Orthorhombic YInAsCl3 from first principles

YInAsCl3 was modelled from Y2AsCl3 (P4/mmm; itself a randomly generated crystal) by making a 2 + 2 superlattice of Y and In (100) planes ({110} on the underlying tetragonal axes).

The geometry is from PBE (GPAW, 550 eV cutoff) under symmetry constraints. Values from the machine-learned potential PET-MAD-S 1.6 follow a separate relaxation.

Computing times, on virtual CPUs of a shared server
Method | k-points | One run
PBE (GPAW) | 6×5×3 | 2.2 min on 4 CPUs
PET-MAD-S 1.6 | n/a | under 1 s on 1 CPU
One run is the wall time to compute the 12-atom cell from scratch, at fixed geometry with those k-points, plus any analysis of its bands, orbitals and charges, which differs between methods.

A machine-learned potential finds that this structure, once disturbed, distorts and gains at least 154 meV per atom. The density of states is a broadened average over interpolated bands, and can be 20% or more from the value at the Fermi level itself. The orbitals' densities at the program's own Fermi level add up to more than the PBE density of states. Two such values in three are over 10% too low, and some by half.

The crystal is orthorhombic, Pmm2 (No. 25), with a = 5.276 Å, b = 5.726 Å, c = 11.225 Å. Its sites are Cl 1a (0, 0, 0.0092), 1a (0, 0, 0.4854), 1d (1/2, 1/2, 0.9872), 1d (1/2, 1/2, 0.5099), 1c (1/2, 0, 0.7429), 1c (1/2, 0, 0.2517); As 1b (0, 1/2, 0.7614), 1b (0, 1/2, 0.2494); In 1b (0, 1/2, 0.0076), 1a (0, 0, 0.7573); Y 1b (0, 1/2, 0.4960), 1a (0, 0, 0.2419).

At 0 K, PET-MAD-S 1.6 finds it unstable, with imaginary vibration at the zone centre (down to 95i cm⁻¹).

Method | Formation energy (eV/atom) | Volume per atom (Å³) | Density of states within 0.4 eV of E_F (states/eV per atom)
PBE | −1.189 | 28.26 | 0.35
PET-MAD-S 1.6 | −1.429 | 27.22 | n/a

It has no band gap in PBE.